Relaxed structures from a DFT study of these cases:
- dichlorobis(cyclopentadienyl)hafnium adsorbed on amorphous TiO2 with 4.1 OH per nm²
- the reaction HfCp2Cl2 → Hf(C5H5)2Cl* + Cl* (HfCp2Cl2 = dichlorobis(cyclopentadienyl)hafnium) on amorphous TiO2 with 4.1 OH per nm²
- the reaction O-H* + HfCp2Cl2 → O-Hf(C5H5)2Cl* + HCl (HfCp2Cl2 = dichlorobis(cyclopentadienyl)hafnium) on amorphous TiO2 with 4.1 OH per nm²
- the reaction O-H* + HfCp2Cl2 → O-Hf(C5H5)Cl2* + CpH (with further changes of bonds; HfCp2Cl2 = dichlorobis(cyclopentadienyl)hafnium) on amorphous TiO2 with 4.1 OH per nm²

They can include metastable forms and reference structures, such as a clean host or a free molecule. Learned potentials proposed many of the starting structures, and made any amorphous part.

A slab (C10Cl2H16HfO75Ti36), relaxed in r2SCAN+rVV10 with the first 47 atoms held:
140
Lattice="13 0 0 -6.5 11.2583 0 0 0 32.5" pbc="T T F"
O 7.145 3.862 6
O -3.152 5.491 6.403
O 4.19 3.112 6.476
O 3.922 0.177 6.751
Ti 8.773 4.061 6.781
O -2.293 8.465 6.923
O 9.6 2.466 7.042
Ti 5.65 3.967 7.07
Ti -2.344 6.75 7.476
Ti 3.905 1.723 7.724
O 5.365 5.664 7.66
Ti -2.189 10.043 7.885
O -0.652 6.258 7.987
Ti 9.406 1.253 8.396
O 8.118 4.448 8.43
O 4.618 8.38 8.356
O 4.009 11.092 8.418
O 5.609 2.754 8.466
O 7.615 0.843 8.588
O 2.293 1.978 8.579
O -0.467 9.516 8.633
O -3.709 9.711 8.83
Ti 5.281 6.845 9.042
O 4.681 0.531 9.054
O -3.212 6.684 9.059
O 7.301 7.459 9.077
O 1.489 4.777 9.332
O 6.505 10.214 9.358
Ti 4.756 9.804 9.48
Ti 6.247 1.338 9.596
Ti 8.244 5.801 9.605
Ti 0.102 5.889 9.558
Ti -5.104 9.102 9.731
O 9.808 2.031 9.946
O 3.756 6.204 9.909
Ti 1.299 1.832 10.098
Ti 0.307 9.35 10.187
O 2.165 9.78 10.227
O -0.526 1.768 10.281
O 6.402 5.481 10.282
O 0.693 7.411 10.531
Ti 2.87 4.807 10.566
O -1.097 5.112 10.661
O 4.293 3.589 10.766
O 5.373 8.192 10.752
O -0.17 11.157 10.923
O 1.778 0.325 10.963
O 6.773 2.558 11.084
O 8.888 5.013 11.145
Ti 10.99 1.421 11.198
O -1.419 9.004 11.207
O 1.809 3.082 11.341
O 4.385 10.719 11.281
Ti 5.809 4.257 11.444
O -4.392 8.8 11.437
Ti -2.464 4.936 11.82
Ti 2.663 10.121 11.951
O 10.696 3.048 12.142
O 1.953 5.525 12.099
O 8.759 0.718 12.158
Ti 1.494 7.295 12.32
Ti -2.813 8.574 12.316
O 4.685 5.581 12.368
Ti 5.065 7.5 12.361
O 3.107 8.134 12.365
O 0.919 9.353 12.4
O -2.483 6.754 12.491
Ti -0.749 10.416 12.601
Ti 2.133 0.058 12.728
Ti 7.45 1.832 12.692
O -2.692 10.623 12.772
O 6.794 6.998 12.972
O 11.899 1.188 13.092
Ti 1.862 3.373 13.213
O 6.339 3.89 13.319
O 6.266 0.709 13.486
O 5.407 8.957 13.498
O 2.112 1.621 13.578
O -5.64 10.333 13.594
O -2.242 4.745 13.771
O -1.201 8.981 13.78
Ti -1.453 3 13.875
O 0.253 3.686 13.947
O 0.534 6.919 13.925
Ti 5.399 10.799 13.93
Ti 7.296 8.361 14.018
O 3.458 10.526 14.042
O 8.375 2.595 14.143
H 0.291 5.988 14.059
O -3.801 8.176 14.061
O 3.258 3.987 14.207
Ti 4.771 4.932 14.193
Ti -2.955 6.43 14.393
O 4.342 6.657 14.668
O 8.502 5.627 15.002
H 7.057 0.417 15.068
Ti 7.484 4.158 15.058
Ti -0.489 8.321 15.317
O 1.208 9.058 15.278
O 10.796 2.446 15.392
O -1.662 6.841 15.521
H -2.36 9.998 15.558
Ti 2.633 10.087 15.629
O 7.818 0.412 15.678
O 5.864 4.63 15.689
O 6.689 8.051 15.683
O 5.795 11.113 15.658
Ti 9.078 1.904 15.815
Ti 4.957 7.582 16.123
H 6.674 10.938 16.053
O -1.698 9.631 16.161
O 3.825 8.955 16.413
O 8.197 3.242 16.551
Cl -4.204 10.829 16.743
H 10.815 0.3 16.814
O 9.842 0.354 16.804
H 8.58 7.533 16.894
H 4.345 1.421 17.54
H 5.369 5.68 17.495
O 4.966 6.554 17.597
H 6.677 0.139 17.782
Cl -0.099 8.21 17.829
C -4.033 7.732 17.88
H -2.214 6.48 18.007
Hf -2.392 9.619 18.187
C 4.647 0.803 18.37
C 5.872 0.129 18.5
C -2.893 7.172 18.476
H 7.482 9.201 18.657
C -4.627 8.618 18.821
C 3.833 0.46 19.483
H 2.826 0.806 19.66
C -0.666 10.636 19.704
C -2.741 7.743 19.768
C -3.848 8.602 19.988
H 0.122 10.001 20.076
C -1.909 10.87 20.323
H -1.948 7.524 20.467
H -4.055 9.161 20.886
H -2.226 10.456 21.266

A slab (C10Cl2H16HfO75Ti36), relaxed in r2SCAN+rVV10 with the first 47 atoms held:
140
Lattice="13 0 0 -6.5 11.2583 0 0 0 32.5" pbc="T T F"
O 7.145 3.862 6
O -3.152 5.491 6.403
O 4.19 3.112 6.476
O 3.922 0.177 6.751
Ti 8.773 4.061 6.781
O -2.293 8.465 6.923
O 9.6 2.466 7.042
Ti 5.65 3.967 7.07
Ti -2.344 6.75 7.476
Ti 3.905 1.723 7.724
O 5.365 5.664 7.66
Ti -2.189 10.043 7.885
O -0.652 6.258 7.987
Ti 9.406 1.253 8.396
O 8.118 4.448 8.43
O 4.618 8.38 8.356
O 4.009 11.092 8.418
O 5.609 2.754 8.466
O 7.615 0.843 8.588
O 2.293 1.978 8.579
O -0.467 9.516 8.633
O -3.709 9.711 8.83
Ti 5.281 6.845 9.042
O 4.681 0.531 9.054
O -3.212 6.684 9.059
O 7.301 7.459 9.077
O 1.489 4.777 9.332
O 6.505 10.214 9.358
Ti 4.756 9.804 9.48
Ti 6.247 1.338 9.596
Ti 8.244 5.801 9.605
Ti 0.102 5.889 9.558
Ti -5.104 9.102 9.731
O 9.808 2.031 9.946
O 3.756 6.204 9.909
Ti 1.299 1.832 10.098
Ti 0.307 9.35 10.187
O 2.165 9.78 10.227
O -0.526 1.768 10.281
O 6.402 5.481 10.282
O 0.693 7.411 10.531
Ti 2.87 4.807 10.566
O -1.097 5.112 10.661
O 4.293 3.589 10.766
O 5.373 8.192 10.752
O -0.17 11.157 10.923
O 1.778 0.325 10.963
O 6.774 2.559 11.084
O 8.888 5.014 11.145
Ti 10.99 1.421 11.198
O -1.419 9.003 11.208
O 1.808 3.083 11.341
O 4.385 10.72 11.28
Ti 5.809 4.258 11.444
O -4.394 8.801 11.438
Ti -2.464 4.937 11.821
Ti 2.662 10.122 11.951
O 10.696 3.049 12.142
O 1.953 5.524 12.1
O 8.759 0.718 12.159
Ti 1.494 7.294 12.32
Ti -2.814 8.574 12.316
O 4.685 5.581 12.369
Ti 5.066 7.501 12.361
O 3.108 8.134 12.365
O 0.918 9.354 12.399
O -2.485 6.755 12.493
Ti -0.75 10.416 12.6
Ti 2.133 0.059 12.728
Ti 7.451 1.834 12.692
O -2.692 10.624 12.771
O 6.793 6.997 12.974
O 11.897 1.189 13.093
Ti 1.86 3.375 13.211
O 6.34 3.889 13.319
O 6.267 0.71 13.487
O 5.41 8.959 13.496
O 2.111 1.623 13.576
O -5.639 10.335 13.597
O -2.241 4.747 13.773
O -1.201 8.982 13.78
Ti -1.455 3.003 13.876
O 0.252 3.686 13.947
O 0.531 6.916 13.921
Ti 5.402 10.801 13.931
Ti 7.296 8.361 14.019
O 3.462 10.524 14.042
O 8.377 2.596 14.142
H 0.279 5.987 14.051
O -3.803 8.177 14.06
O 3.257 3.989 14.206
Ti 4.771 4.932 14.193
Ti -2.959 6.434 14.396
O 4.341 6.657 14.668
H 7.071 0.407 15.043
O 8.504 5.626 15.012
Ti 7.484 4.158 15.059
Ti -0.482 8.324 15.315
O 1.218 9.05 15.265
O 10.794 2.447 15.394
O -1.663 6.85 15.52
H -2.321 10.03 15.564
Ti 2.635 10.085 15.627
O 7.82 0.407 15.667
O 5.863 4.628 15.688
O 6.687 8.048 15.683
O 5.793 11.114 15.661
Ti 9.078 1.9 15.815
Ti 4.954 7.58 16.125
H 6.668 10.93 16.059
O -1.657 9.658 16.163
O 3.824 8.953 16.417
O 8.189 3.234 16.552
Cl -4.19 10.789 16.732
H 10.813 0.3 16.817
O 9.84 0.353 16.807
H 8.381 7.782 17.101
H 6.019 0.886 17.303
H 5.363 5.671 17.488
O 4.964 6.547 17.595
Cl -0.084 8.201 17.824
H -2.363 6.54 17.857
C -4.101 7.897 18.041
H 3.55 1.54 18.121
C 5.542 0.565 18.215
Hf -2.333 9.676 18.198
C -2.931 7.243 18.445
C 4.246 0.909 18.649
C -4.494 8.779 19.09
H -5.353 9.429 19.075
H 0.592 10.523 19.136
C -0.39 10.963 19.182
C -2.576 7.726 19.736
C 3.991 0.237 19.864
C -3.577 8.632 20.146
C -1.345 10.75 20.199
H -1.711 7.423 20.305
H 3.084 0.306 20.444
H -3.605 9.159 21.087
H -1.204 10.144 21.08

A slab (C10Cl2H16HfO75Ti36), relaxed in r2SCAN+rVV10 with the first 47 atoms held:
140
Lattice="13 0 0 -6.5 11.2583 0 0 0 32.5" pbc="T T F"
O 7.145 3.862 6
O -3.152 5.491 6.403
O 4.19 3.112 6.476
O 3.922 0.177 6.751
Ti 8.773 4.061 6.781
O -2.293 8.465 6.923
O 9.6 2.466 7.042
Ti 5.65 3.967 7.07
Ti -2.344 6.75 7.476
Ti 3.905 1.723 7.724
O 5.365 5.664 7.66
Ti -2.189 10.043 7.885
O -0.652 6.258 7.987
Ti 9.406 1.253 8.396
O 8.118 4.448 8.43
O 4.618 8.38 8.356
O 4.009 11.092 8.418
O 5.609 2.754 8.466
O 7.615 0.843 8.588
O 2.293 1.978 8.579
O -0.467 9.516 8.633
O -3.709 9.711 8.83
Ti 5.281 6.845 9.042
O 4.681 0.531 9.054
O -3.212 6.684 9.059
O 7.301 7.459 9.077
O 1.489 4.777 9.332
O 6.505 10.214 9.358
Ti 4.756 9.804 9.48
Ti 6.247 1.338 9.596
Ti 8.244 5.801 9.605
Ti 0.102 5.889 9.558
Ti -5.104 9.102 9.731
O 9.808 2.031 9.946
O 3.756 6.204 9.909
Ti 1.299 1.832 10.098
Ti 0.307 9.35 10.187
O 2.165 9.78 10.227
O -0.526 1.768 10.281
O 6.402 5.481 10.282
O 0.693 7.411 10.531
Ti 2.87 4.807 10.566
O -1.097 5.112 10.661
O 4.293 3.589 10.766
O 5.373 8.192 10.752
O -0.17 11.157 10.923
O 1.778 0.325 10.963
O 6.782 2.566 11.082
Ti 10.987 1.421 11.199
O 8.898 5.032 11.153
O -1.397 8.986 11.241
O 1.804 3.087 11.334
O 4.385 10.723 11.272
Ti 5.81 4.255 11.443
O -4.387 8.773 11.435
Ti -2.456 4.949 11.834
Ti 2.666 10.121 11.954
O 10.699 3.052 12.149
O 1.954 5.52 12.093
O 8.784 0.722 12.165
Ti 1.507 7.299 12.298
Ti -2.818 8.581 12.327
O 4.69 5.597 12.354
Ti 5.075 7.515 12.368
O 3.123 8.143 12.362
O 0.928 9.36 12.428
O -2.454 6.762 12.521
Ti -0.757 10.441 12.606
Ti 2.143 0.094 12.738
Ti 7.47 1.837 12.687
O -2.696 10.638 12.719
O 6.796 6.999 12.993
O 11.899 1.179 13.102
Ti 1.854 3.411 13.198
O 6.328 3.904 13.329
O 6.28 0.727 13.459
O 5.456 8.998 13.468
O 2.133 1.663 13.585
O -5.588 10.357 13.648
O -2.223 4.749 13.786
Ti -1.47 3.003 13.887
O 0.51 6.913 13.857
O -1.216 9.087 13.866
O 0.248 3.675 13.957
H 0.266 5.982 13.988
Ti 7.319 8.367 14.024
Ti 5.41 10.81 13.956
O -3.787 8.172 14.067
O 3.474 10.498 14.064
O 8.369 2.596 14.151
O 3.227 4.079 14.192
Ti 4.777 4.973 14.175
Ti -2.933 6.437 14.427
O 4.358 6.715 14.631
O 8.533 5.591 15.013
Ti 7.47 4.161 15.069
H 6.995 0.387 15.183
Ti -0.452 8.328 15.296
O 10.773 2.424 15.394
O -1.633 6.852 15.541
O 1.32 8.89 15.468
O 7.832 0.351 15.677
O 5.877 4.745 15.682
O 6.718 8.068 15.694
Ti 2.67 10.046 15.665
O 5.83 11.156 15.689
Ti 9.046 1.878 15.818
Cl 4.608 1.685 15.949
H 0.939 1.951 16.044
Ti 4.995 7.565 16.13
H 6.612 10.756 16.109
H 2.689 3.949 16.38
O 3.94 8.981 16.444
O 8.148 3.203 16.562
O -1.101 9.315 16.663
H -2.049 9.508 16.743
O 9.848 0.345 16.818
H 10.822 0.311 16.809
C 1.291 2.339 16.988
C 2.215 3.389 17.169
Cl -4.16 10.463 17.202
H 5.347 5.642 17.404
O 4.915 6.492 17.586
H 6.257 0.024 17.879
Hf 3.361 1.305 17.958
C 0.932 1.85 18.27
H 0.252 1.037 18.47
C 2.461 3.529 18.552
C 5.614 0.403 18.657
H 6.141 2.565 18.737
H 3.116 4.26 19.003
C 5.537 1.747 19.104
C 1.65 2.582 19.236
H -2.057 9.866 19.214
C -1.855 10.915 19.351
C 4.529 1.822 20.09
C 3.951 0.534 20.224
H 1.595 2.445 20.305
H 4.239 2.707 20.634
H 3.15 0.261 20.894

A slab (C10Cl2H16HfO75Ti36), relaxed in r2SCAN+rVV10 with the first 47 atoms held:
140
Lattice="13 0 0 -6.5 11.2583 0 0 0 32.5" pbc="T T F"
O 7.145 3.862 6
O -3.152 5.491 6.403
O 4.19 3.112 6.476
O 3.922 0.177 6.751
Ti 8.773 4.061 6.781
O -2.293 8.465 6.923
O 9.6 2.466 7.042
Ti 5.65 3.967 7.07
Ti -2.344 6.75 7.476
Ti 3.905 1.723 7.724
O 5.365 5.664 7.66
Ti -2.189 10.043 7.885
O -0.652 6.258 7.987
Ti 9.406 1.253 8.396
O 8.118 4.448 8.43
O 4.618 8.38 8.356
O 4.009 11.092 8.418
O 5.609 2.754 8.466
O 7.615 0.843 8.588
O 2.293 1.978 8.579
O -0.467 9.516 8.633
O -3.709 9.711 8.83
Ti 5.281 6.845 9.042
O 4.681 0.531 9.054
O -3.212 6.684 9.059
O 7.301 7.459 9.077
O 1.489 4.777 9.332
O 6.505 10.214 9.358
Ti 4.756 9.804 9.48
Ti 6.247 1.338 9.596
Ti 8.244 5.801 9.605
Ti 0.102 5.889 9.558
Ti -5.104 9.102 9.731
O 9.808 2.031 9.946
O 3.756 6.204 9.909
Ti 1.299 1.832 10.098
Ti 0.307 9.35 10.187
O 2.165 9.78 10.227
O -0.526 1.768 10.281
O 6.402 5.481 10.282
O 0.693 7.411 10.531
Ti 2.87 4.807 10.566
O -1.097 5.112 10.661
O 4.293 3.589 10.766
O 5.373 8.192 10.752
O -0.17 11.157 10.923
O 1.778 0.325 10.963
O 6.788 2.578 11.063
Ti 10.989 1.423 11.197
O 8.899 5.047 11.158
O 1.805 3.08 11.346
O -1.362 8.978 11.329
O 4.393 10.722 11.276
Ti 5.81 4.256 11.443
O -4.424 8.711 11.422
Ti -2.452 4.945 11.831
Ti 2.663 10.137 11.959
O 10.687 3.054 12.148
O 1.957 5.514 12.105
O 8.77 0.716 12.163
Ti 1.518 7.303 12.294
O 3.131 8.128 12.349
Ti -2.878 8.563 12.302
O 4.681 5.597 12.352
Ti 5.079 7.509 12.364
O 0.943 9.347 12.44
O -2.423 6.767 12.513
Ti 2.163 0.105 12.74
Ti 7.448 1.847 12.674
Ti -0.748 10.405 12.658
O -2.713 10.556 12.748
O 6.808 6.971 12.988
O 11.926 1.198 13.072
Ti 1.886 3.414 13.213
O 6.324 3.895 13.315
O 6.228 0.776 13.443
O 5.482 8.966 13.471
O 2.217 1.666 13.603
O -5.588 10.352 13.581
O -2.165 4.76 13.772
Ti -1.45 2.997 13.874
O 0.499 6.917 13.863
Ti 5.432 10.807 13.899
O 0.283 3.644 13.97
H 0.214 5.993 13.956
O -3.749 8.186 14.035
Ti 7.33 8.348 14.004
O 3.513 10.476 14.014
O 8.379 2.611 14.116
O -1.047 9.32 14.146
O 3.248 4.072 14.244
Ti 4.781 5.006 14.177
Ti -2.895 6.438 14.412
O 4.349 6.731 14.638
H 7.086 0.35 15.006
Ti 7.494 4.173 15.038
O 8.574 5.59 14.987
O 10.769 2.43 15.368
Ti -0.298 8.252 15.374
O 1.472 8.82 15.448
H 4.135 2.317 15.471
O -1.608 6.852 15.523
O 7.892 0.319 15.55
O 5.912 4.794 15.649
Ti 2.753 10.037 15.643
O 5.823 11.145 15.618
O 6.767 8.01 15.67
Ti 9.046 1.873 15.787
H 6.67 10.859 16.033
H -1.596 11.067 16.005
H 0.57 1.915 16.114
Ti 5.047 7.56 16.137
C 4.553 1.969 16.404
O 4.045 9.01 16.437
O 8.136 3.196 16.522
C 4.966 0.643 16.683
H 2.257 3.907 16.666
Cl -4.331 10.543 16.684
H 10.821 0.345 16.837
O 9.85 0.357 16.806
O -0.752 8.903 17.009
C 0.878 2.226 17.099
C 1.774 3.27 17.392
H -1.597 8.671 17.409
C 4.761 2.739 17.578
H 5.539 5.754 17.571
O 4.975 6.537 17.629
H 4.549 3.79 17.689
C 5.391 0.584 18.022
Hf 2.931 1.164 18.061
C 0.48 1.628 18.324
H -0.173 0.776 18.438
H -0.77 10.957 18.534
C 5.258 1.881 18.58
C 1.948 3.314 18.802
H 2.571 4.01 19.343
C 1.123 2.317 19.372
H 5.488 2.157 19.598
Cl -3.443 11.227 20.126
H 1.048 2.085 20.421

A slab (C10Cl2H16HfO75Ti36), relaxed in r2SCAN+rVV10 with the first 47 atoms held:
140
Lattice="13 0 0 -6.5 11.2583 0 0 0 32.5" pbc="T T F"
O 7.145 3.862 6
O -3.152 5.491 6.403
O 4.19 3.112 6.476
O 3.922 0.177 6.751
Ti 8.773 4.061 6.781
O -2.293 8.465 6.923
O 9.6 2.466 7.042
Ti 5.65 3.967 7.07
Ti -2.344 6.75 7.476
Ti 3.905 1.723 7.724
O 5.365 5.664 7.66
Ti -2.189 10.043 7.885
O -0.652 6.258 7.987
Ti 9.406 1.253 8.396
O 8.118 4.448 8.43
O 4.618 8.38 8.356
O 4.009 11.092 8.418
O 5.609 2.754 8.466
O 7.615 0.843 8.588
O 2.293 1.978 8.579
O -0.467 9.516 8.633
O -3.709 9.711 8.83
Ti 5.281 6.845 9.042
O 4.681 0.531 9.054
O -3.212 6.684 9.059
O 7.301 7.459 9.077
O 1.489 4.777 9.332
O 6.505 10.214 9.358
Ti 4.756 9.804 9.48
Ti 6.247 1.338 9.596
Ti 8.244 5.801 9.605
Ti 0.102 5.889 9.558
Ti -5.104 9.102 9.731
O 9.808 2.031 9.946
O 3.756 6.204 9.909
Ti 1.299 1.832 10.098
Ti 0.307 9.35 10.187
O 2.165 9.78 10.227
O -0.526 1.768 10.281
O 6.402 5.481 10.282
O 0.693 7.411 10.531
Ti 2.87 4.807 10.566
O -1.097 5.112 10.661
O 4.293 3.589 10.766
O 5.373 8.192 10.752
O -0.17 11.157 10.923
O 1.778 0.325 10.963
O 6.779 2.576 11.077
Ti 10.989 1.428 11.196
O 8.895 5.032 11.152
O 1.806 3.082 11.343
O -1.37 8.98 11.32
O 4.391 10.729 11.269
Ti 5.805 4.262 11.447
O -4.422 8.749 11.428
Ti -2.458 4.946 11.829
Ti 2.67 10.138 11.952
O 10.697 3.055 12.147
O 1.964 5.522 12.099
O 8.77 0.724 12.153
Ti 1.521 7.303 12.288
Ti -2.874 8.572 12.307
O 4.683 5.6 12.36
Ti 5.074 7.511 12.365
O 3.134 8.139 12.352
O 0.942 9.337 12.416
O -2.462 6.768 12.5
Ti 2.171 0.088 12.734
Ti 7.45 1.839 12.678
Ti -0.731 10.375 12.675
O -2.693 10.557 12.782
O 6.798 6.992 13.003
O 11.942 1.205 13.082
Ti 1.876 3.396 13.214
O 6.319 3.909 13.324
O 5.473 9.006 13.447
O 6.257 0.739 13.464
O 2.185 1.648 13.587
O -5.568 10.359 13.624
O -2.226 4.755 13.78
O 0.488 6.878 13.842
Ti -1.451 3.017 13.878
O 0.266 3.69 13.948
Ti 5.443 10.829 13.911
H 0.323 5.934 14.006
O -3.782 8.21 14.033
Ti 7.311 8.373 14.016
O 3.517 10.54 13.993
O 8.363 2.612 14.132
O -1.024 9.199 14.116
O 3.247 4.045 14.217
Ti 4.771 4.973 14.192
Ti -2.964 6.444 14.391
O 4.376 6.721 14.644
H 7.103 0.375 14.994
O 8.49 5.634 15.005
Ti 7.47 4.174 15.058
O 1.459 8.956 15.231
O 10.784 2.434 15.376
Ti -0.235 8.148 15.364
O -1.72 6.911 15.5
O 7.862 0.365 15.606
Ti 2.737 10.1 15.6
O 5.858 4.691 15.687
O 6.719 8.143 15.704
O 5.791 11.135 15.663
Ti 9.056 1.903 15.804
Ti 5 7.575 16.144
H 6.271 10.443 16.142
O 3.981 9.016 16.434
O 8.171 3.236 16.542
O 9.824 0.391 16.84
H 10.794 0.388 16.892
O -0.692 9.002 17.025
Cl 0.836 6.633 17.068
H -1.238 9.798 17.123
H -1.553 5.447 17.556
H 5.305 5.672 17.559
O 4.958 6.573 17.638
H -3.372 7.399 17.739
H 2.504 8.777 18.271
C -1.821 5.974 18.455
C -2.774 7.008 18.549
Hf -0.516 8.066 18.989
C 1.921 8.694 19.174
Cl -1.832 10.227 19.26
H 1.088 10.729 19.469
C -1.217 5.81 19.723
H 2.176 6.538 19.668
C 1.196 9.712 19.81
C -2.805 7.448 19.895
C 1.744 7.494 19.916
H -0.439 5.102 19.967
H -3.423 8.238 20.285
C -1.848 6.715 20.619
C 0.943 7.794 21.035
C 0.563 9.151 20.954
H -0.085 9.678 21.636
H -1.648 6.819 21.674
H 0.648 7.096 21.801

A slab (C10Cl2H16HfO75Ti36), relaxed in r2SCAN+rVV10 with the first 47 atoms held:
140
Lattice="13 0 0 -6.5 11.2583 0 0 0 32.5" pbc="T T F"
O 7.145 3.862 6
O -3.152 5.491 6.403
O 4.19 3.112 6.476
O 3.922 0.177 6.751
Ti 8.773 4.061 6.781
O -2.293 8.465 6.923
O 9.6 2.466 7.042
Ti 5.65 3.967 7.07
Ti -2.344 6.75 7.476
Ti 3.905 1.723 7.724
O 5.365 5.664 7.66
Ti -2.189 10.043 7.885
O -0.652 6.258 7.987
Ti 9.406 1.253 8.396
O 8.118 4.448 8.43
O 4.618 8.38 8.356
O 4.009 11.092 8.418
O 5.609 2.754 8.466
O 7.615 0.843 8.588
O 2.293 1.978 8.579
O -0.467 9.516 8.633
O -3.709 9.711 8.83
Ti 5.281 6.845 9.042
O 4.681 0.531 9.054
O -3.212 6.684 9.059
O 7.301 7.459 9.077
O 1.489 4.777 9.332
O 6.505 10.214 9.358
Ti 4.756 9.804 9.48
Ti 6.247 1.338 9.596
Ti 8.244 5.801 9.605
Ti 0.102 5.889 9.558
Ti -5.104 9.102 9.731
O 9.808 2.031 9.946
O 3.756 6.204 9.909
Ti 1.299 1.832 10.098
Ti 0.307 9.35 10.187
O 2.165 9.78 10.227
O -0.526 1.768 10.281
O 6.402 5.481 10.282
O 0.693 7.411 10.531
Ti 2.87 4.807 10.566
O -1.097 5.112 10.661
O 4.293 3.589 10.766
O 5.373 8.192 10.752
O -0.17 11.157 10.923
O 1.778 0.325 10.963
O 6.78 2.57 11.07
Ti 10.99 1.424 11.198
O 8.9 5.043 11.157
O 1.81 3.081 11.34
O -1.381 8.981 11.26
O 4.392 10.72 11.294
Ti 5.808 4.258 11.443
O -4.374 8.731 11.409
Ti -2.454 4.951 11.835
Ti 2.652 10.126 11.962
O 10.694 3.055 12.145
O 1.961 5.513 12.102
O 8.756 0.723 12.155
Ti 1.503 7.291 12.297
O 3.115 8.13 12.349
Ti -2.832 8.567 12.321
O 4.683 5.589 12.362
Ti 5.064 7.504 12.365
O 0.925 9.36 12.436
O -2.421 6.759 12.527
Ti -0.769 10.43 12.606
Ti 2.13 0.075 12.733
Ti 7.446 1.843 12.68
O -2.707 10.61 12.7
O 6.795 6.99 12.984
O 11.906 1.191 13.089
Ti 1.856 3.396 13.209
O 6.332 3.888 13.316
O 6.234 0.747 13.466
O -5.666 10.313 13.504
O 2.107 1.643 13.582
O 5.399 8.92 13.553
O -2.236 4.743 13.79
Ti -1.471 3.003 13.881
O 0.241 3.695 13.927
O 0.493 6.898 13.851
O -1.193 9.131 13.929
Ti 5.38 10.79 13.887
H 0.249 5.965 13.971
O -3.797 8.16 14.035
Ti 7.295 8.349 14.034
O 3.442 10.48 14.011
O 8.371 2.595 14.129
O 3.258 3.999 14.218
Ti 4.769 4.958 14.184
Ti -2.931 6.438 14.425
O 4.317 6.669 14.67
H 7.071 0.362 14.981
O 8.534 5.6 15.017
Ti 7.486 4.159 15.054
Ti -0.413 8.304 15.306
O 10.763 2.414 15.385
O 1.37 8.835 15.445
H 4.459 1.883 15.544
O -1.643 6.863 15.548
O 7.832 0.332 15.591
Ti 2.675 10.031 15.636
O 5.748 11.11 15.614
O 5.881 4.701 15.671
O 6.744 7.993 15.707
Ti 9.043 1.862 15.798
H -0.151 0.565 15.915
Cl -3.713 10.655 15.964
Ti 5 7.566 16.122
O 3.971 9.009 16.424
O 8.148 3.19 16.54
C 4.443 2.023 16.616
H -1.901 9.516 16.723
O 9.79 0.329 16.834
O -0.963 9.267 16.75
H 10.759 0.279 16.87
H 3.146 3.805 16.854
Cl 0.765 2.184 17.029
C 3.745 3.031 17.305
H 5.666 0.306 17.359
H 5.324 5.661 17.489
C 5.07 1.182 17.575
O 4.918 6.534 17.602
Hf 2.625 0.867 17.873
H 6.495 10.382 18.195
H -4.233 8.992 18.292
C 3.909 2.811 18.695
C -5.653 10.612 18.819
C 4.753 1.682 18.856
C -4.449 9.879 18.867
H 3.492 3.418 19.485
C 0.971 0.455 19.702
C -3.562 10.54 19.744
H 5.088 1.269 19.795
H 0.223 1.213 19.874
H -2.558 10.223 19.985
C 2.261 0.418 20.271
H 2.66 1.121 20.986
